Relaxed structures from a DFT study of P(OMe)3 adsorbed on α-cristobalite SiO2(101) with 4.9 single silanols per nm²

They can include metastable forms and reference structures, such as a clean host or a free molecule. Learned potentials proposed many of the starting structures, and made any amorphous part.

A slab (C3H25O67PSi32), relaxed in r2SCAN+rVV10 with the first 40 atoms held:
128
Lattice="12.8567 0 0 -2.0524 12.6918 0 0 0 29" pbc="T T F"
H 7.08 2.814 5
H 3.353 5.987 5
H -0.375 9.16 5
H 8.755 12.333 5
H 1.73 0.184 5.474
H 10.859 3.357 5.474
H 7.132 6.53 5.474
H 3.405 9.703 5.474
O 5.86 1.102 6.332
O 2.133 4.275 6.332
O 11.262 7.448 6.332
O 7.535 10.621 6.332
Si 6.589 2.542 6.355
Si 2.862 5.715 6.355
Si -0.866 8.888 6.355
Si 8.264 12.061 6.355
Si 2.254 0.294 6.843
O 9.267 0.518 6.773
Si 11.383 3.467 6.843
O 5.539 3.691 6.773
Si 7.656 6.64 6.843
O 1.812 6.864 6.773
Si 3.929 9.813 6.843
O 10.941 10.037 6.773
O 0 2.816 6.898
O 9.129 5.989 6.898
O 5.402 9.162 6.898
O 1.675 12.335 6.898
Si 5.232 0.017 7.345
O 2.383 1.84 7.29
Si 1.505 3.19 7.345
O 11.512 5.013 7.29
Si 10.634 6.363 7.345
O 7.785 8.186 7.29
Si 6.907 9.536 7.345
O 4.058 11.358 7.29
O 7.806 2.577 7.414
O 4.078 5.75 7.414
O 0.351 8.923 7.414
O 9.48 12.096 7.414
Si 1.649 8.066 7.848
Si 10.776 11.239 7.846
Si 9.107 1.719 7.852
O 10.408 2.676 7.862
Si 5.375 4.891 7.854
O 6.68 5.844 7.865
O 2.954 9.017 7.866
O -0.773 12.188 7.865
O 5.274 0.634 8.836
O 1.557 3.836 8.82
O 10.652 6.987 8.836
O 6.932 10.161 8.832
O 8.935 1.139 9.347
O 1.433 7.496 9.344
O 10.543 10.671 9.337
O 5.161 4.325 9.353
O 0.143 2.115 10.195
Si 4.658 0.379 10.302
Si 0.897 3.545 10.254
O 9.2 5.337 10.271
Si 10.001 6.742 10.291
O 5.531 8.487 10.286
Si 6.31 9.91 10.296
O 1.811 11.66 10.291
O 3.628 1.581 10.635
O -0.151 4.725 10.598
O 9.013 7.959 10.658
O 5.287 11.106 10.652
Si 11.101 10.848 10.843
Si 9.433 1.355 10.875
Si 5.664 4.505 10.883
Si 1.941 7.67 10.867
O 3.409 7.027 11.047
O -0.292 10.183 10.954
O 10.913 0.744 11.097
O 7.13 3.863 11.065
O 9.542 2.923 11.246
Si 12.462 1.093 11.342
O 5.78 6.062 11.3
O 2.062 9.217 11.312
O -1.611 12.406 11.254
O 5.819 0.397 11.421
O 2.049 3.568 11.39
Si 8.659 4.27 11.371
O 11.176 6.709 11.409
Si 4.941 7.442 11.369
O 7.486 9.927 11.403
Si 1.219 10.599 11.357
Si -0.355 5.849 11.741
O 8.399 0.579 11.833
Si 3.372 2.711 11.762
O 0.907 6.862 11.822
Si 8.818 9.099 11.801
O 10.099 10.082 11.848
Si 5.1 12.241 11.801
O 4.626 3.726 11.855
O -0.175 1.811 12.795
O 5.107 8.158 12.82
O 1.31 11.304 12.816
O 8.745 4.902 12.862
H 0.73 1.774 13.137
O 3.018 2.005 13.189
H -0.485 4.168 13.204
O -0.573 5.129 13.187
H 9.608 5.171 13.193
O 8.69 8.462 13.283
H 4.935 10.607 13.31
O 4.94 11.568 13.26
H 3.409 1.139 13.353
H 4.504 7.851 13.524
H 7.878 7.985 13.476
H 1.255 10.681 13.559
H 2.058 5.95 13.721
H -0.702 8.668 13.778
H 0.091 7.264 14.534
O 1.167 9.068 14.504
C 2.629 6.092 14.635
O 3.192 7.427 14.647
C -0.082 8.336 14.608
H 3.464 5.395 14.668
P 2.534 8.772 15.314
H 1.987 5.948 15.504
H -0.561 8.573 15.556
O 1.843 8.15 16.656
H 3.288 6.89 17.478
C 2.725 7.793 17.726
H 3.424 8.604 17.943
H 2.104 7.606 18.598

A slab (C3H25O67PSi32), relaxed in r2SCAN+rVV10 with the first 40 atoms held:
128
Lattice="12.8567 0 0 -2.0524 12.6918 0 0 0 29" pbc="T T F"
H 7.08 2.814 5
H 3.353 5.987 5
H -0.375 9.16 5
H 8.755 12.333 5
H 1.73 0.184 5.474
H 10.859 3.357 5.474
H 7.132 6.53 5.474
H 3.405 9.703 5.474
O 5.86 1.102 6.332
O 2.133 4.275 6.332
O 11.262 7.448 6.332
O 7.535 10.621 6.332
Si 6.589 2.542 6.355
Si 2.862 5.715 6.355
Si -0.866 8.888 6.355
Si 8.264 12.061 6.355
Si 2.254 0.294 6.843
O 9.267 0.518 6.773
Si 11.383 3.467 6.843
O 5.539 3.691 6.773
Si 7.656 6.64 6.843
O 1.812 6.864 6.773
Si 3.929 9.813 6.843
O 10.941 10.037 6.773
O 0 2.816 6.898
O 9.129 5.989 6.898
O 5.402 9.162 6.898
O 1.675 12.335 6.898
Si 5.232 0.017 7.345
O 2.383 1.84 7.29
Si 1.505 3.19 7.345
O 11.512 5.013 7.29
Si 10.634 6.363 7.345
O 7.785 8.186 7.29
Si 6.907 9.536 7.345
O 4.058 11.358 7.29
O 7.806 2.577 7.414
O 4.078 5.75 7.414
O 0.351 8.923 7.414
O 9.48 12.096 7.414
Si 1.645 8.064 7.848
Si 10.784 11.24 7.848
Si 9.105 1.717 7.853
O 10.406 2.674 7.864
Si 5.376 4.892 7.855
O 6.681 5.845 7.864
O 2.954 9.014 7.866
O -0.774 12.199 7.862
O 5.267 0.675 8.812
O 1.546 3.842 8.818
O 10.646 6.98 8.836
O 6.913 10.158 8.839
O 8.924 1.126 9.348
O 1.39 7.495 9.335
O 5.177 4.325 9.356
O 10.633 10.67 9.351
O 0.064 2.189 10.205
O 1.828 11.649 10.223
Si 4.616 0.399 10.253
Si 0.87 3.592 10.253
O 9.211 5.368 10.341
Si 10.016 6.772 10.305
O 5.534 8.48 10.306
Si 6.295 9.908 10.31
O 3.561 1.572 10.599
O -0.139 4.798 10.6
O 9.04 8.01 10.638
O 5.264 11.102 10.676
Si 1.946 7.665 10.844
Si 9.413 1.344 10.878
Si 5.661 4.496 10.894
O 3.414 7.015 10.934
Si -1.728 10.914 10.874
O 10.89 0.737 11.125
O 7.133 3.871 11.099
O -0.262 10.296 11.146
O 9.522 2.911 11.236
O -1.603 12.487 11.226
Si 12.431 1.144 11.346
O 5.771 6.047 11.331
O 2.094 9.222 11.253
O 5.787 0.452 11.364
O 2.025 3.575 11.387
Si 8.664 4.271 11.406
O 11.202 6.787 11.406
Si 4.916 7.419 11.37
O 7.476 9.962 11.414
Si 1.299 10.621 11.367
Si 3.34 2.701 11.739
O 8.382 0.552 11.846
O 4.617 3.685 11.834
Si -0.347 5.909 11.762
O 0.936 6.891 11.845
Si 8.826 9.137 11.779
O 10.064 10.183 11.834
Si 5.037 12.273 11.772
O -0.205 1.832 12.814
O 4.892 8.089 12.838
O 1.566 11.309 12.826
O 8.781 4.836 12.922
H 0.71 1.821 13.129
H 2.501 11.343 13.086
O 2.986 1.973 13.157
H -0.439 4.237 13.242
O -0.653 5.176 13.182
H 9.643 5.167 13.2
O 8.678 8.39 13.2
O 4.611 11.673 13.221
H 3.324 1.078 13.276
H 5.547 7.873 13.52
H 5.09 10.96 13.669
H 8.34 8.924 13.938
H 3.462 8.798 14.896
H 6.761 5.748 15.035
H 8.2 6.78 15.119
O 6.361 7.749 15.137
H 7.255 11.894 15.239
O 7.61 9.845 15.283
O 5.179 9.894 15.269
H 8.959 11.373 15.255
C 7.194 6.627 15.505
H 3.227 10.476 15.461
C 3.81 9.566 15.586
C 7.968 11.186 15.662
P 6.367 9.101 16.045
H 7.207 6.508 16.59
H 3.727 9.218 16.617
H 7.99 11.283 16.749

A slab (C3H25O67PSi32), relaxed in r2SCAN+rVV10 with the first 40 atoms held:
128
Lattice="12.8567 0 0 -2.0524 12.6918 0 0 0 29" pbc="T T F"
H 7.08 2.814 5
H 3.353 5.987 5
H -0.375 9.16 5
H 8.755 12.333 5
H 1.73 0.184 5.474
H 10.859 3.357 5.474
H 7.132 6.53 5.474
H 3.405 9.703 5.474
O 5.86 1.102 6.332
O 2.133 4.275 6.332
O 11.262 7.448 6.332
O 7.535 10.621 6.332
Si 6.589 2.542 6.355
Si 2.862 5.715 6.355
Si -0.866 8.888 6.355
Si 8.264 12.061 6.355
Si 2.254 0.294 6.843
O 9.267 0.518 6.773
Si 11.383 3.467 6.843
O 5.539 3.691 6.773
Si 7.656 6.64 6.843
O 1.812 6.864 6.773
Si 3.929 9.813 6.843
O 10.941 10.037 6.773
O 0 2.816 6.898
O 9.129 5.989 6.898
O 5.402 9.162 6.898
O 1.675 12.335 6.898
Si 5.232 0.017 7.345
O 2.383 1.84 7.29
Si 1.505 3.19 7.345
O 11.512 5.013 7.29
Si 10.634 6.363 7.345
O 7.785 8.186 7.29
Si 6.907 9.536 7.345
O 4.058 11.358 7.29
O 7.806 2.577 7.414
O 4.078 5.75 7.414
O 0.351 8.923 7.414
O 9.48 12.096 7.414
Si 10.774 11.238 7.85
Si 9.107 1.72 7.853
O 10.408 2.676 7.863
Si 5.376 4.892 7.854
O 6.68 5.845 7.864
Si 1.652 8.066 7.858
O 2.954 9.021 7.862
O -0.775 12.187 7.866
O 5.271 0.642 8.831
O 1.534 3.824 8.827
O 10.666 6.998 8.826
O 6.924 10.171 8.827
O 10.52 10.671 9.34
O 8.924 1.16 9.356
O 5.175 4.328 9.357
O 1.472 7.511 9.365
O 0.094 2.126 10.226
O 9.168 5.331 10.203
O 5.454 8.517 10.247
O 1.708 11.704 10.228
Si 4.598 0.398 10.274
Si 0.86 3.555 10.261
Si 9.971 6.737 10.251
Si 6.252 9.929 10.268
O 3.6 1.632 10.586
O -0.18 4.748 10.588
O 8.956 7.947 10.581
O 5.244 11.141 10.607
Si 9.383 1.375 10.896
Si 5.635 4.538 10.896
Si 1.908 7.724 10.916
Si 11.026 10.845 10.866
O -0.361 10.206 11.014
O 7.108 3.928 11.14
O 10.856 0.769 11.152
O 3.381 7.121 11.185
O 9.497 2.942 11.28
O 5.748 6.102 11.281
O 2 9.289 11.303
Si 1.155 10.666 11.345
O -1.701 12.401 11.283
O 5.741 0.383 11.416
Si 12.412 1.109 11.377
O 2.009 3.583 11.4
Si 8.653 4.313 11.361
O 11.113 6.723 11.399
Si 4.932 7.491 11.396
O 7.417 9.927 11.392
Si 3.34 2.726 11.749
Si -0.405 5.875 11.728
Si 8.73 9.054 11.741
O 8.322 0.606 11.832
O 0.84 6.896 11.811
O 10.005 10.046 11.84
Si 5.038 12.25 11.779
O 4.585 3.756 11.85
O -0.2 1.819 12.828
O 8.871 5.044 12.808
O 1.295 11.438 12.765
O 5.182 8.18 12.855
H 6.107 8.226 13.137
H 3.338 1.067 13.248
H 0.708 1.77 13.162
O 3.006 1.969 13.151
H -0.421 4.222 13.242
H 9.762 4.97 13.176
O -0.702 5.142 13.157
H 8.642 7.362 13.202
O 8.409 8.299 13.15
H 4.736 10.582 13.221
O 4.913 11.529 13.223
H 1.412 10.856 13.555
H 3.092 6.102 13.845
H -0.743 9.021 13.89
O 2.322 7.971 14.09
H -0.943 7.342 14.451
C 2.499 6.632 14.587
H 1.529 6.146 14.701
C -0.828 8.377 14.773
P 1.651 9.135 14.974
H 11.161 8.684 15.353
H 3.021 6.645 15.545
O 0.327 8.48 15.622
H 4.454 8.943 15.662
H 3.857 10.616 15.815
C 3.835 9.618 16.26
O 2.491 9.121 16.354
H 4.22 9.665 17.275

A slab (C3H25O67PSi32), relaxed in r2SCAN+rVV10 with the first 40 atoms held:
128
Lattice="12.8567 0 0 -2.0524 12.6918 0 0 0 29" pbc="T T F"
H 7.08 2.814 5
H 3.353 5.987 5
H -0.375 9.16 5
H 8.755 12.333 5
H 1.73 0.184 5.474
H 10.859 3.357 5.474
H 7.132 6.53 5.474
H 3.405 9.703 5.474
O 5.86 1.102 6.332
O 2.133 4.275 6.332
O 11.262 7.448 6.332
O 7.535 10.621 6.332
Si 6.589 2.542 6.355
Si 2.862 5.715 6.355
Si -0.866 8.888 6.355
Si 8.264 12.061 6.355
Si 2.254 0.294 6.843
O 9.267 0.518 6.773
Si 11.383 3.467 6.843
O 5.539 3.691 6.773
Si 7.656 6.64 6.843
O 1.812 6.864 6.773
Si 3.929 9.813 6.843
O 10.941 10.037 6.773
O 0 2.816 6.898
O 9.129 5.989 6.898
O 5.402 9.162 6.898
O 1.675 12.335 6.898
Si 5.232 0.017 7.345
O 2.383 1.84 7.29
Si 1.505 3.19 7.345
O 11.512 5.013 7.29
Si 10.634 6.363 7.345
O 7.785 8.186 7.29
Si 6.907 9.536 7.345
O 4.058 11.358 7.29
O 7.806 2.577 7.414
O 4.078 5.75 7.414
O 0.351 8.923 7.414
O 9.48 12.096 7.414
Si 9.108 1.721 7.847
Si 5.375 4.888 7.849
Si 10.778 11.239 7.849
O 10.408 2.678 7.862
O 6.676 5.846 7.865
Si 1.651 8.067 7.853
O 2.954 9.019 7.864
O -0.773 12.19 7.864
O 5.284 0.646 8.826
O 1.556 3.839 8.82
O 10.656 7 8.829
O 6.886 10.15 8.843
O 8.944 1.143 9.344
O 5.164 4.268 9.326
O 10.554 10.676 9.344
O 1.454 7.514 9.359
O 0.134 2.136 10.205
O 9.166 5.369 10.237
Si 4.638 0.389 10.276
Si 0.898 3.563 10.259
Si 9.991 6.76 10.278
Si 6.284 9.937 10.327
O 1.807 11.661 10.253
O 5.462 8.54 10.369
O 3.595 1.584 10.591
O -0.138 4.75 10.603
O 9.008 7.984 10.638
O 5.292 11.155 10.713
Si 5.673 4.471 10.848
Si 9.449 1.396 10.862
Si 1.939 7.688 10.894
Si 11.097 10.863 10.857
O -0.292 10.21 10.989
O 10.911 0.76 11.111
O 7.142 3.839 11.053
O 3.402 7.043 11.108
O 9.584 2.968 11.204
O 5.8 6.042 11.181
Si 8.664 4.29 11.342
O 2.068 9.242 11.333
O -1.614 12.424 11.256
O 5.789 0.433 11.406
Si 12.462 1.112 11.35
O 2.052 3.572 11.395
O 11.155 6.709 11.402
Si 4.955 7.395 11.399
O 7.485 9.948 11.404
Si 1.226 10.623 11.353
Si 3.372 2.7 11.74
Si -0.366 5.872 11.749
O 8.388 0.673 11.832
O 4.635 3.707 11.833
O 0.884 6.895 11.831
Si 8.812 9.109 11.794
Si 5.096 12.336 11.812
O 10.082 10.106 11.855
O -0.173 1.821 12.807
O 8.757 4.929 12.832
O 1.366 11.395 12.776
O 5.256 7.81 12.934
H 0.736 1.797 13.137
H 3.333 1.02 13.192
O 3.049 1.944 13.152
H -0.473 4.189 13.211
O -0.604 5.145 13.187
H 9.631 5.152 13.168
O 8.664 8.444 13.264
O 4.994 11.786 13.327
H 7.987 7.764 13.351
H 4.74 8.476 13.413
H 4.491 10.99 13.54
H 1.475 10.885 13.599
H 3.117 6.462 14.046
H 1.379 6.388 14.438
O 2.21 8.254 14.573
C 2.336 6.821 14.716
O 4.323 9.56 14.81
H 6.368 9.417 14.87
O 2.033 10.503 15.265
H 3.274 12.181 15.28
C 5.567 9.73 15.535
H 2.582 6.556 15.747
P 2.935 9.193 15.653
H 5.696 10.781 15.789
C 2.442 11.757 15.845
H 1.582 12.421 15.793
H 5.562 9.115 16.436
H 2.728 11.621 16.891

The free adsorbate (C3H9O3P), relaxed in r2SCAN+rVV10:
16
C3H9O3P
P 0.764 1.167 -0.303
C 0.841 0.325 2.168
O 0.005 0.596 1.044
H 0.19 0.203 3.032
H 1.536 1.149 2.352
H 1.415 -0.593 2.013
C 0.798 -1.401 -1.096
O 1.494 -0.171 -0.865
H 0.15 -1.307 -1.97
H 0.202 -1.684 -0.226
H 1.55 -2.164 -1.286
C -1.846 0.742 -0.953
O -0.564 1.328 -1.21
H -1.782 -0.341 -0.847
H -2.471 0.989 -1.809
H -2.28 1.161 -0.045
